Relaxed structures from a DFT study of these cases:
- an O vacancy with added N near the interface of amorphous HfO2 on amorphous In3GaZn2O8
- an O vacancy near the interface of amorphous HfO2 on amorphous In3GaZn2O8

They can include metastable forms and reference structures, such as a clean host or a free molecule. Learned potentials proposed many of the starting structures, and made any amorphous part.

A periodic cell (Ga10Hf40In30NO159Zn20, charge +1), relaxed in r2SCAN:
260
Lattice="11 0 0 0 11 0 0 0 26.6804" pbc="T T T"
O 5.228 3.318 0.014
O 4.302 5.763 0.305
In 1.681 9.248 0.323
O 4.855 0.082 0.545
Zn 6.015 1.641 0.635
O 3.462 8.287 0.695
Ga 0.823 4.096 0.772
In 9.645 1.879 1.046
O 10.461 5.398 0.952
O 0.275 7.827 1.15
O 7.597 10.07 1.154
O 6.909 5.198 1.495
Zn 6.77 7.218 1.48
O 8.716 7.38 1.581
In 9.643 9.404 1.767
O 0.734 10.269 1.942
O 0.493 2.668 1.955
Zn 5.472 3.897 2.044
O 1.884 5.085 2.011
In 4.712 9.574 1.996
In 3.616 6.523 2.089
In 1.807 1.055 2.392
In 8.788 5.275 2.374
Ga 0.672 6.482 2.418
O 9.293 0.416 2.54
O 3.439 2.312 2.51
O 6.244 2.11 2.632
Zn 7.308 0.289 2.654
O 9.07 3.229 2.838
O 5.325 7.658 2.751
O 3.104 10.465 3.074
O 2.075 7.379 3.246
Zn 2.946 3.887 3.442
O 4.566 5.029 3.386
O 5.769 10.574 3.586
Zn 4.489 1.125 3.675
O 10.473 5.908 3.683
In 1.544 9.252 3.807
O 10.253 9.097 3.896
Zn 7.619 2.54 3.961
In 10.899 3.513 4.03
O 0.648 1.355 4.285
O 7.884 5.643 4.285
In 9.935 0.136 4.591
In 5.74 6.506 4.622
In 9.209 7.392 4.705
O 7.952 0.666 4.906
O 7.233 8.065 4.862
O 1.774 3.895 4.955
O 3.548 1.367 5.373
In 6.598 9.878 5.418
O 7.028 3.092 5.709
O 9.746 3.704 5.714
O 3.83 6.87 5.724
Ga 8.039 4.668 5.9
O 1.845 9.122 5.852
In 1.591 1.443 6.207
In 2.59 5.267 6.328
O 6.255 5.477 6.364
O 4.725 9.685 6.413
O 10.74 0.115 6.532
O 9.849 8.02 6.568
Ga 3.384 8.407 6.628
Ga 4.229 0.434 6.807
Zn 5.459 3.565 6.898
In 7.62 1.431 6.96
Zn 0.304 9.22 7.008
O 7.5 10.359 7.228
O 5.554 1.541 7.404
O 8.75 5.388 7.479
O 0.956 5.612 7.493
O 3.776 4.163 7.559
In 10.52 4.048 7.717
O 2.703 0.404 7.809
O 0.845 2.371 7.944
Ga 9.095 7.138 7.955
O 9.058 2.328 8.105
Zn 6.423 6.046 8.163
O 2.964 8.092 8.439
In 10.344 0.614 8.574
O 6.34 4.043 8.796
O 7.492 7.618 8.754
O 0.533 9.773 8.889
Zn 1.373 6.723 9.033
In 7.03 9.734 9.137
O 10.353 7.057 9.293
Zn 5.395 1.304 9.409
Zn 2.095 2.083 9.401
In 2.655 9.976 9.438
In 4.351 4.444 9.608
O 4.904 10.388 9.611
O 7.263 1.14 9.722
O 9.085 10.045 9.743
In 8.005 3.344 9.783
O 10.015 4.269 9.82
O 5.32 6.393 9.774
O 3.989 2.44 9.911
O 2.668 5.65 10.199
Ga 10.515 8.807 10.291
O 10.443 1.249 10.522
O 2.288 0.534 10.73
In 3.735 7.377 10.672
Ga 9.767 5.938 10.804
O 1.272 7.904 10.751
In 6.976 7.086 11.052
O 1.646 3.024 11.195
O 7.972 5.278 11.175
O 6.581 9.109 11.159
In 8.56 0.575 11.268
O 9.131 7.685 11.354
In 10.606 3.071 11.64
O 3.46 9.168 11.598
Ga 5.09 10.137 11.595
O 8.486 2.7 11.783
Zn 0.761 0.393 11.857
In 3.557 1.949 11.959
O 4.053 4.094 12.079
In 2.043 4.862 12.087
O 10.826 9.696 12.081
O 5.414 0.896 12.245
O 10.861 5.27 12.178
O 5.246 6.826 12.472
In 1.373 8.349 12.801
Zn 8.081 4.253 12.914
O 8.059 10.684 13.036
In 9.13 8.799 13.132
O 10.793 1.5 13.157
Ga 4.985 5.158 13.218
O 2.28 6.495 13.432
O 2.589 0.983 13.565
O 5.177 9.851 13.666
O 6.404 4.155 13.764
O 1.211 3.904 13.936
O 10.69 7.571 13.934
O 7.673 7.661 14.015
Zn 5.814 8.028 13.961
Hf 6.362 0.401 14.207
O 9.258 4.642 14.393
Hf 0.072 5.653 14.381
Zn 3.369 10.37 14.36
Zn 9.777 0.706 14.692
Hf 1.171 2.041 14.68
O 2.249 8.77 14.724
O 4.335 5.307 14.977
O 5.221 1.935 15.063
O 8.08 0.396 15.402
Hf 3.131 6.956 15.379
O 0.481 10.937 15.383
Zn 8.309 6.714 15.519
O 10.417 2.407 15.673
Hf 5.836 3.899 15.728
O 4.895 7.971 15.682
O 1.532 5.837 15.936
O 2.475 2.381 16.205
O 5.841 10.748 16.163
O 7.507 2.799 16.345
O 10.034 5.979 16.258
O 3.115 10.727 16.318
Hf 9.269 3.89 16.382
O 6.988 5.437 16.36
Hf 1.361 9.733 16.65
Hf 4.349 1.22 16.813
O 7.658 7.948 17.024
Hf 5.827 8.929 17.196
Hf 7.803 0.916 17.313
O 4.682 3.414 17.325
O 2.537 7.813 17.336
O 10.828 8.29 17.383
O 0.135 4.083 17.584
Hf 0.647 6.415 17.68
O 9.51 10.665 17.654
Hf 2.013 3.303 17.891
O 8.645 4.618 18.195
O 5.938 1.266 18.278
O 9.231 2.034 18.288
Hf 7.093 5.991 18.327
Hf 9.053 8.793 18.315
O 5.328 7.356 18.418
O 7.251 10.031 18.534
O 1.302 10.64 18.488
O 4.526 9.867 18.564
O 3.363 1.877 18.661
O 2.204 5.142 18.736
O 0.886 2.115 19.118
Hf 10.49 0.528 19.238
Hf 3.593 8.111 19.299
Hf 5.227 2.974 19.401
Hf 10.07 3.629 19.399
O 6.034 4.77 19.369
O 8.391 7.143 19.444
O 10.7 5.824 19.5
O 1.473 7.678 19.732
O 9.992 9.449 20.03
Hf 2.524 0.628 20.061
Hf 5.958 10.721 20.059
O 6.819 2.323 20.453
Hf 1.551 5.738 20.633
O 3.633 6.57 20.639
O 4.516 1.009 20.718
O 9.829 1.904 20.73
O 8.724 4.453 20.7
O 2.764 9.655 20.715
O 0.669 0.143 21.005
O 0.489 3.966 21.04
O 5.196 9.078 20.979
O 4.294 3.653 21.124
Hf 9.347 6.285 21.09
Hf 0.742 9.038 21.172
O 7.405 10.684 21.442
O 2.311 1.891 21.707
Hf 7.495 3.415 21.887
O 0.129 6.936 21.889
O 8.032 7.516 22.002
Hf 0.339 2.122 22.066
Hf 4.395 5.46 22.183
O 6.426 5.111 22.35
O 2.285 5.584 22.528
Hf 4.128 2.133 22.648
Hf 3.959 9.114 22.573
Hf 8.279 9.407 22.568
O 1.998 8.531 22.813
O 10.277 9.338 22.8
O 4.203 0.037 23.143
O 8.912 5.321 23.061
O 6.193 2.279 23.194
O 4.803 7.289 23.235
O 8.889 2.623 23.258
O 4.089 4.03 23.635
O 0.56 0.677 23.725
Hf 7.282 6.446 23.714
O 0.44 3.239 23.809
Hf 1.365 6.841 23.796
O 7.294 8.476 24.155
O 8.618 10.761 24.252
Hf 7.565 1.522 24.443
Hf 9.775 4.156 24.547
O 3.265 1.889 24.626
Hf 10.576 10.173 24.69
O 3.886 9.145 24.8
O 10.942 5.867 24.892
O 5.786 5.755 24.973
O 2.813 6.236 25.028
O 6.201 0.112 25.062
O 0.634 8.434 25.247
Hf 4.071 0.089 25.275
Hf 1.145 1.84 25.31
O 8.42 5.979 25.499
Hf 4.484 7.321 25.536
O 7.943 3.256 25.648
Hf 3.819 4.262 25.61
Hf 7.289 9.6 25.915
O 9.296 8.983 26.086
O 2.209 0.117 26.161
O 10.685 0.553 26.202
O 10.591 3.149 26.194
O 2.119 3.496 26.292
Zn 6.785 4.766 26.317
Hf 10.011 7.028 26.336
N 7.862 1.968 26.496
O 6.082 8.163 26.577

A periodic cell (Ga10Hf40In30NO159Zn20, charge +3), relaxed in r2SCAN:
260
Lattice="11 0 0 0 11 0 0 0 26.6804" pbc="T T T"
N 8.003 1.166 0.021
O 6.053 8.445 0.082
In 1.655 9.266 0.199
O 4.353 5.721 0.291
O 4.622 0.144 0.59
O 7.394 0.249 0.607
O 3.398 8.253 0.636
Ga 0.821 4.148 0.728
O 10.466 5.485 0.932
In 9.734 1.948 1.136
O 0.298 7.866 1.123
Zn 4.933 1.946 1.183
O 7.022 5.269 1.393
Zn 6.788 7.265 1.475
O 8.703 7.511 1.71
In 9.803 9.36 1.785
In 4.65 9.529 1.911
O 0.774 10.294 1.887
O 0.573 2.705 1.976
O 1.907 5.096 1.966
In 3.625 6.498 2.046
In 1.779 1.038 2.442
In 8.859 5.333 2.368
Ga 0.696 6.495 2.385
O 9.191 0.268 2.477
Zn 5.925 4.144 2.481
O 3.514 2.2 2.561
O 6.364 2.297 2.631
O 5.299 7.658 2.733
Zn 7.277 0.525 2.779
O 9.127 3.245 2.822
O 3.098 10.434 3.108
O 2.098 7.372 3.217
Zn 3.026 3.882 3.374
O 4.594 5.075 3.443
O 5.78 10.582 3.473
O 10.493 5.946 3.671
In 1.54 9.217 3.808
Zn 4.324 0.864 3.898
O 10.314 9.098 3.916
Zn 7.761 2.659 4.099
In 10.965 3.547 4.076
O 7.845 5.618 4.249
O 0.617 1.327 4.295
In 9.894 0.107 4.592
In 5.7 6.622 4.671
In 9.201 7.401 4.684
O 1.838 4.014 4.836
O 7.248 8.129 4.766
O 7.927 0.729 4.877
In 6.592 9.913 5.394
O 3.47 1.335 5.504
O 9.704 3.694 5.667
O 3.782 6.95 5.661
O 7.005 3.143 5.784
O 1.817 9.29 5.84
Ga 8.007 4.732 5.943
In 1.519 1.166 6.285
In 2.585 5.313 6.303
O 4.714 9.725 6.348
O 6.277 5.599 6.384
O 10.641 0.051 6.535
O 9.827 7.976 6.56
Ga 3.336 8.476 6.59
Zn 5.443 3.6 6.947
Ga 4.218 0.421 6.954
In 7.577 1.453 7.042
Zn 0.279 9.159 7.036
O 7.481 10.375 7.199
O 5.521 1.58 7.437
O 8.789 5.346 7.504
O 0.951 5.583 7.482
O 3.793 4.277 7.561
In 10.549 4.005 7.704
O 2.685 0.294 7.917
O 0.838 2.29 7.932
Ga 9.105 7.092 7.973
O 9.078 2.349 8.087
Zn 6.3 6.101 8.215
O 2.844 8.085 8.313
In 10.291 0.593 8.588
O 6.311 4.1 8.807
O 7.492 7.594 8.751
O 0.475 9.778 8.879
Zn 1.438 6.736 9.017
In 7.004 9.693 9.111
O 10.39 7.054 9.294
Zn 2.097 1.967 9.393
Zn 5.396 1.315 9.475
In 4.302 4.467 9.631
In 2.608 9.799 9.558
O 4.953 10.381 9.581
O 7.277 1.21 9.652
O 9.034 10.046 9.729
In 8.003 3.399 9.76
O 10.04 4.262 9.813
O 3.964 2.444 9.896
O 5.258 6.434 9.866
O 2.625 5.665 10.251
Ga 10.488 8.816 10.282
O 10.419 1.218 10.53
O 1.315 8.039 10.723
O 2.3 0.469 10.754
Ga 9.791 5.931 10.792
In 6.997 7.085 11.039
In 3.741 7.212 11.126
In 8.502 0.585 11.239
O 1.644 2.97 11.207
O 7.994 5.276 11.16
O 6.631 9.111 11.175
O 9.15 7.679 11.345
In 10.593 3.048 11.599
O 3.521 9.173 11.61
Ga 5.133 10.129 11.575
Zn 0.748 0.393 11.849
O 8.476 2.701 11.754
In 3.557 1.918 11.95
O 4.062 4.09 12.068
In 2.026 4.801 12.116
O 10.791 9.71 12.092
O 5.439 0.893 12.214
O 10.866 5.259 12.181
O 5.384 6.786 12.56
In 1.34 8.374 12.804
Zn 8.052 4.227 12.887
O 8.053 10.71 13.022
In 9.122 8.814 13.117
O 10.819 1.52 13.155
Ga 4.997 5.11 13.244
O 2.594 6.613 13.193
O 2.627 0.993 13.599
O 5.2 9.854 13.671
O 6.403 4.096 13.781
O 10.708 7.527 13.886
O 1.232 3.943 13.96
Zn 5.868 8.054 14.02
O 7.717 7.691 14.057
Hf 6.377 0.397 14.206
O 9.2 4.608 14.39
Hf 10.977 5.608 14.361
Zn 3.389 10.36 14.367
Zn 9.792 0.719 14.662
Hf 1.187 2.045 14.676
O 2.234 8.777 14.709
O 4.333 5.283 14.989
O 5.212 1.924 15.065
Hf 3.171 6.975 15.316
O 8.114 0.345 15.389
O 0.52 10.975 15.383
Zn 8.285 6.699 15.543
O 10.423 2.416 15.658
Hf 5.831 3.879 15.738
O 4.902 7.984 15.706
O 1.507 5.925 15.807
O 2.49 2.357 16.213
O 10.005 5.943 16.249
O 5.853 10.733 16.168
O 7.499 2.76 16.328
Hf 9.242 3.857 16.384
O 6.995 5.398 16.376
O 3.161 10.661 16.363
Hf 1.348 9.735 16.644
Hf 4.354 1.2 16.792
O 7.659 7.911 17.043
Hf 7.846 0.884 17.284
O 2.545 7.79 17.302
O 10.848 8.254 17.314
Hf 5.868 8.931 17.25
O 4.673 3.429 17.355
O 0.167 4.095 17.555
Hf 0.638 6.366 17.606
O 9.583 10.647 17.642
Hf 2.03 3.27 17.899
O 5.951 1.266 18.246
O 8.662 4.601 18.201
O 9.243 2.02 18.272
Hf 7.092 5.964 18.344
Hf 9.101 8.775 18.285
O 5.323 7.275 18.384
O 7.296 10.045 18.456
O 1.378 10.588 18.511
O 3.377 1.832 18.657
O 2.217 5.157 18.69
O 4.661 9.764 18.773
O 0.879 2.08 19.071
Hf 3.529 8.037 19.157
Hf 10.503 0.491 19.267
Hf 5.203 2.952 19.377
Hf 10.103 3.626 19.375
O 8.375 7.141 19.438
O 6.141 4.69 19.464
O 10.714 5.842 19.483
O 1.492 7.688 19.744
O 10.147 9.333 19.935
Hf 2.599 0.544 20.059
Hf 6.206 10.959 20.075
O 6.807 2.165 20.418
Hf 1.563 5.739 20.592
O 3.685 6.59 20.574
O 4.549 1.032 20.731
O 9.879 1.927 20.701
O 8.776 4.457 20.712
O 2.962 9.57 20.764
O 8.015 10.815 20.924
O 0.73 0.097 21.006
O 0.539 3.971 21.002
O 4.274 3.672 21.079
Hf 9.357 6.324 21.075
Hf 0.766 9.011 21.198
O 2.311 1.895 21.639
O 5.861 9.594 21.641
Hf 7.478 3.397 21.78
O 0.148 6.957 21.888
Hf 0.357 2.126 22.027
O 8.029 7.558 21.989
Hf 4.418 5.493 22.124
O 6.442 5.095 22.349
Hf 8.009 9.526 22.357
O 2.309 5.621 22.495
Hf 4.079 2.181 22.608
Hf 4.062 9.189 22.613
O 10.091 9.364 22.733
O 2.01 8.576 22.888
O 8.945 5.397 23.045
O 6.163 2.278 23.101
O 4.03 0.124 23.159
O 8.835 2.626 23.158
O 4.804 7.287 23.185
O 4.104 4.081 23.593
O 0.478 0.684 23.691
Hf 7.274 6.48 23.664
O 0.38 3.233 23.789
Hf 1.364 6.856 23.752
O 7.066 8.519 24.091
O 8.431 10.827 24.11
Hf 7.483 1.72 24.457
Hf 9.711 4.205 24.494
Hf 10.402 10.226 24.543
O 3.175 1.988 24.598
O 4.007 9.205 24.795
O 10.959 5.882 24.913
O 6.089 0.268 25.039
O 5.822 5.831 25.007
O 2.834 6.328 25.023
Hf 4.005 0.2 25.245
O 0.425 8.486 25.21
Hf 1.061 1.89 25.271
O 7.99 3.446 25.405
O 8.405 6.261 25.442
Hf 4.504 7.335 25.535
Hf 3.816 4.248 25.554
Hf 7.182 9.663 25.646
O 2.083 0.137 26.052
O 10.504 0.635 26.14
O 10.577 3.205 26.232
O 9.113 9.163 26.233
O 2.12 3.501 26.29
Zn 6.728 4.63 26.273
Hf 10.005 7.103 26.266
O 5.266 3.149 26.402

A periodic cell (Ga10Hf40In30NO159Zn20, charge +3), relaxed in r2SCAN:
260
Lattice="11 0 0 0 11 0 0 0 26.6804" pbc="T T T"
O 5.228 3.346 0.011
O 5.989 8.424 0.015
In 1.621 9.27 0.207
O 4.396 5.858 0.294
O 4.448 0.102 0.599
O 3.368 8.291 0.64
Ga 0.833 4.116 0.746
O 10.433 5.391 0.915
O 7.813 10.314 0.923
O 0.243 7.864 1.089
Zn 4.862 1.849 1.182
In 9.502 2.197 1.326
O 7.045 5.341 1.353
Zn 6.759 7.317 1.433
O 8.703 7.541 1.544
In 9.639 9.482 1.823
O 0.64 10.351 1.78
O 1.909 5.128 1.944
Zn 5.752 4.112 2.045
In 4.585 9.529 1.957
O 0.478 2.783 2.057
In 3.605 6.529 2.062
Ga 0.682 6.512 2.35
Zn 7.216 0.413 2.437
O 6.458 2.269 2.384
In 8.818 5.444 2.403
In 1.649 1.067 2.477
O 9.231 0.518 2.642
O 3.441 2.178 2.562
O 5.293 7.678 2.732
O 9.012 3.393 2.956
O 2.966 10.439 3.104
O 2.061 7.422 3.188
O 4.642 5.04 3.328
Zn 3.061 3.885 3.398
O 5.72 10.661 3.43
O 10.483 6.03 3.66
In 1.428 9.225 3.824
Zn 4.216 0.83 3.91
O 10.233 9.183 3.914
Zn 7.503 2.563 4.026
In 10.946 3.64 4.113
O 7.88 5.732 4.31
O 0.597 1.392 4.354
In 5.734 6.611 4.635
In 9.821 0.225 4.659
In 9.182 7.472 4.74
O 7.228 8.207 4.719
O 1.845 4.09 4.822
O 7.831 0.759 4.963
In 6.565 9.983 5.361
O 3.442 1.389 5.518
O 3.792 6.965 5.623
O 9.744 3.773 5.733
O 6.998 3.177 5.765
O 1.784 9.268 5.841
Ga 8.028 4.738 5.94
In 1.498 1.215 6.312
In 2.586 5.355 6.311
O 4.676 9.773 6.3
O 6.267 5.614 6.379
O 10.63 0.072 6.564
O 9.821 8.01 6.606
Ga 3.334 8.489 6.561
Zn 5.442 3.642 6.93
Ga 4.199 0.455 6.95
In 7.55 1.471 7.058
Zn 0.282 9.186 7.068
O 7.423 10.381 7.22
O 5.496 1.617 7.444
O 8.75 5.364 7.543
O 0.953 5.617 7.497
O 3.785 4.294 7.559
In 10.548 4.044 7.74
O 2.67 0.318 7.92
O 0.823 2.319 7.967
Ga 9.095 7.103 8.002
O 9.058 2.368 8.099
Zn 6.306 6.112 8.21
O 2.851 8.108 8.295
In 10.27 0.614 8.604
O 6.301 4.115 8.811
O 7.483 7.606 8.779
O 0.473 9.804 8.906
Zn 1.444 6.764 9.025
In 6.988 9.704 9.119
O 10.387 7.068 9.314
Zn 2.088 1.981 9.411
Zn 5.378 1.329 9.471
In 4.296 4.481 9.622
In 2.613 9.816 9.554
O 4.926 10.396 9.598
O 7.258 1.228 9.664
O 9.024 10.059 9.741
In 7.993 3.417 9.765
O 10.037 4.277 9.836
O 3.953 2.462 9.908
O 5.252 6.447 9.864
O 2.623 5.675 10.258
Ga 10.484 8.833 10.293
O 10.408 1.23 10.546
O 1.324 8.049 10.724
O 2.303 0.478 10.766
Ga 9.789 5.947 10.809
In 6.993 7.098 11.033
In 3.741 7.226 11.123
In 8.485 0.599 11.241
O 1.635 2.976 11.227
O 7.99 5.291 11.17
O 6.613 9.121 11.18
O 9.146 7.694 11.36
In 10.585 3.058 11.612
O 3.511 9.18 11.639
Ga 5.118 10.143 11.581
Zn 0.744 0.402 11.846
O 8.469 2.714 11.763
In 3.557 1.93 11.959
O 4.055 4.096 12.082
In 2.024 4.811 12.12
O 10.796 9.716 12.102
O 5.437 0.903 12.226
O 10.865 5.272 12.197
O 5.38 6.79 12.562
In 1.35 8.387 12.807
Zn 8.05 4.244 12.89
O 8.046 10.714 13.02
In 9.127 8.826 13.128
O 10.823 1.524 13.163
Ga 4.997 5.115 13.248
O 2.586 6.617 13.209
O 2.634 1.003 13.612
O 5.201 9.863 13.683
O 6.403 4.099 13.783
O 10.716 7.541 13.899
O 1.233 3.953 13.971
Zn 5.871 8.062 14.008
O 7.72 7.704 14.066
Hf 6.379 0.403 14.201
O 9.196 4.632 14.396
Hf 10.986 5.623 14.371
Zn 3.39 10.368 14.374
Zn 9.8 0.717 14.663
Hf 1.191 2.054 14.675
O 2.237 8.785 14.721
O 4.337 5.283 14.996
O 5.209 1.927 15.068
Hf 3.175 6.975 15.315
O 8.122 0.334 15.382
O 0.532 10.982 15.39
Zn 8.29 6.68 15.527
O 10.419 2.417 15.655
Hf 5.831 3.878 15.737
O 4.909 7.986 15.698
O 1.514 5.924 15.819
O 2.492 2.349 16.223
O 5.865 10.745 16.178
O 7.502 2.753 16.323
O 10.014 5.94 16.263
Hf 9.242 3.856 16.377
O 7.002 5.391 16.377
O 3.172 10.66 16.378
Hf 1.357 9.737 16.642
Hf 4.36 1.204 16.797
O 7.66 7.895 17.036
Hf 5.876 8.927 17.234
Hf 7.849 0.875 17.271
O 2.568 7.785 17.299
O 10.864 8.251 17.301
O 4.681 3.417 17.358
O 0.167 4.071 17.56
Hf 0.652 6.366 17.617
O 9.594 10.645 17.618
Hf 2.026 3.255 17.907
O 8.659 4.587 18.197
O 5.958 1.266 18.261
O 9.245 2.004 18.274
Hf 7.106 5.966 18.34
Hf 9.107 8.772 18.254
O 5.334 7.269 18.374
O 7.307 10.044 18.433
O 1.379 10.579 18.526
O 3.38 1.831 18.675
O 2.227 5.134 18.689
O 4.687 9.749 18.776
O 0.887 2.06 19.105
Hf 3.55 8.017 19.146
Hf 10.495 0.475 19.265
Hf 5.213 2.964 19.38
Hf 10.095 3.611 19.368
O 8.396 7.146 19.439
O 6.122 4.71 19.455
O 10.716 5.814 19.479
O 1.495 7.646 19.694
O 10.162 9.348 19.882
Hf 6.184 10.945 20.043
Hf 2.577 0.559 20.076
O 6.799 2.176 20.444
Hf 1.569 5.704 20.593
O 3.686 6.577 20.572
O 4.54 1.013 20.744
O 9.844 1.914 20.707
O 8.762 4.45 20.693
O 2.945 9.565 20.738
O 7.961 10.755 20.926
O 0.71 0.085 21.03
O 0.532 3.942 20.995
O 4.264 3.654 21.085
Hf 9.366 6.302 21.075
Hf 0.771 8.972 21.119
O 5.815 9.534 21.616
O 2.3 1.857 21.722
Hf 7.519 3.378 21.808
O 0.173 6.919 21.859
Hf 0.318 2.116 22.032
O 7.995 7.484 22.008
Hf 4.423 5.481 22.132
O 6.454 5.062 22.365
Hf 7.834 9.453 22.353
O 2.326 5.579 22.488
Hf 4.12 2.172 22.605
Hf 4.007 9.177 22.604
O 10.039 9.251 22.599
O 1.965 8.578 22.844
O 8.975 5.325 23.038
O 6.208 2.241 23.134
O 4.108 0.114 23.185
O 8.877 2.619 23.2
O 4.718 7.289 23.177
O 4.14 4.061 23.616
Hf 7.304 6.428 23.689
O 0.317 0.725 23.779
O 0.441 3.287 23.759
Hf 1.403 6.824 23.763
O 8.363 10.736 23.994
O 6.964 8.434 24.146
Hf 10.418 9.996 24.332
Hf 7.526 1.624 24.461
Hf 9.716 4.172 24.536
O 3.24 1.979 24.617
O 3.886 9.201 24.779
O 10.991 5.841 24.898
O 5.806 5.78 24.978
O 2.869 6.3 25.026
O 6.105 0.329 25.243
Hf 1.24 1.991 25.165
O 0.564 8.423 25.157
Hf 3.977 0.15 25.269
O 8.451 5.988 25.442
Hf 4.555 7.391 25.514
O 8.065 3.249 25.56
Hf 3.877 4.38 25.585
Hf 7.25 9.681 25.732
O 9.18 8.893 25.757
O 1.935 0.17 25.968
O 9.954 0.349 26.077
O 10.675 2.965 26.236
Zn 6.89 4.67 26.225
O 2.165 3.587 26.272
Hf 10.02 7.071 26.251
N 8.834 0.828 26.411
